Relaxed structures: KIn2CP

In KIn2CP, every P atom was replaced by As or Sb. Each began in the structure of KIn2CP, and the atoms and the lattice relaxed within its symmetry.

KIn2CP (P4mm), relaxed in PBEsol (GPAW):
{"group": "P4mm", "cell": {"a": 4.291, "c": 6.775}, "sites": [["C", "1b", 0.5, 0.5, 0.329], ["In", "2c", 0, 0.5, 0.4467], ["K", "1b", 0.5, 0.5, 0.9088], ["P", "1a", 0, 0, 0.6864]]}

KIn2CP (P4mm), relaxed in TPSS (VASP):
{"group": "P4mm", "cell": {"a": 4.291, "c": 7.06}, "sites": [["C", "1b", 0.5, 0.5, 0.3181], ["In", "2c", 0, 0.5, 0.4499], ["K", "1b", 0.5, 0.5, 0.9116], ["P", "1a", 0, 0, 0.688]]}

KIn2CAs (P4mm), relaxed in PBE (VASP):
{"group": "P4mm", "cell": {"a": 4.362, "c": 7.145}, "sites": [["As", "1a", 0, 0, 0.6932], ["C", "1b", 0.5, 0.5, 0.3193], ["In", "2c", 0, 0.5, 0.4441], ["K", "1b", 0.5, 0.5, 0.9167]]}

KIn2CAs (P4mm), relaxed in PBEsol (GPAW):
{"group": "P4mm", "cell": {"a": 4.394, "c": 6.644}, "sites": [["As", "1a", 0, 0, 0.692], ["C", "1b", 0.5, 0.5, 0.341], ["In", "2c", 0, 0.5, 0.4386], ["K", "1b", 0.5, 0.5, 0.9072]]}

KIn2CAs (P4mm), relaxed in TPSS (VASP):
{"group": "P4mm", "cell": {"a": 4.322, "c": 7.181}, "sites": [["As", "1a", 0, 0, 0.6952], ["C", "1b", 0.5, 0.5, 0.3149], ["In", "2c", 0, 0.5, 0.4459], ["K", "1b", 0.5, 0.5, 0.9156]]}

KIn2CSb (P4mm), relaxed in PBE (VASP):
{"group": "P4mm", "cell": {"a": 4.663, "c": 6.73}, "sites": [["C", "1b", 0.5, 0.5, 0.3596], ["In", "2c", 0, 0.5, 0.4225], ["K", "1b", 0.5, 0.5, 0.9148], ["Sb", "1a", 0, 0, 0.6982]]}

KIn2CSb (P4mm), relaxed in PBEsol (GPAW):
{"group": "P4mm", "cell": {"a": 4.577, "c": 6.51}, "sites": [["C", "1b", 0.5, 0.5, 0.3592], ["In", "2c", 0, 0.5, 0.4218], ["K", "1b", 0.5, 0.5, 0.9107], ["Sb", "1a", 0, 0, 0.704]]}

KIn2CSb (P4mm), relaxed in TPSS (VASP):
{"group": "P4mm", "cell": {"a": 4.648, "c": 6.635}, "sites": [["C", "1b", 0.5, 0.5, 0.3617], ["In", "2c", 0, 0.5, 0.4222], ["K", "1b", 0.5, 0.5, 0.9109], ["Sb", "1a", 0, 0, 0.7005]]}

KIn2CAs (P4mm), held on the lattice of KIn2CP, relaxed in r2SCAN (VASP):
{"group": "P4mm", "cell": {"a": 4.305, "c": 6.899}, "sites": [["As", "1a", 0, 0, 0.6975], ["C", "1b", 0.5, 0.5, 0.3224], ["In", "2c", 0, 0.5, 0.443], ["K", "1b", 0.5, 0.5, 0.9115]]}

KIn2CAs (P4mm), held on the lattice of KIn2CP, relaxed in PBE (VASP):
{"group": "P4mm", "cell": {"a": 4.326, "c": 7.025}, "sites": [["As", "1a", 0, 0, 0.6988], ["C", "1b", 0.5, 0.5, 0.3163], ["In", "2c", 0, 0.5, 0.4441], ["K", "1b", 0.5, 0.5, 0.9142]]}

KIn2CAs (P4mm), held on the lattice of KIn2CP, relaxed in PBEsol (GPAW):
{"group": "P4mm", "cell": {"a": 4.29, "c": 6.779}, "sites": [["As", "1a", 0, 0, 0.7005], ["C", "1b", 0.5, 0.5, 0.3226], ["In", "2c", 0, 0.5, 0.4423], ["K", "1b", 0.5, 0.5, 0.9098]]}

KIn2CAs (P4mm), held on the lattice of KIn2CP, relaxed in TPSS (VASP):
{"group": "P4mm", "cell": {"a": 4.292, "c": 7.059}, "sites": [["As", "1a", 0, 0, 0.7002], ["C", "1b", 0.5, 0.5, 0.3125], ["In", "2c", 0, 0.5, 0.4457], ["K", "1b", 0.5, 0.5, 0.9133]]}
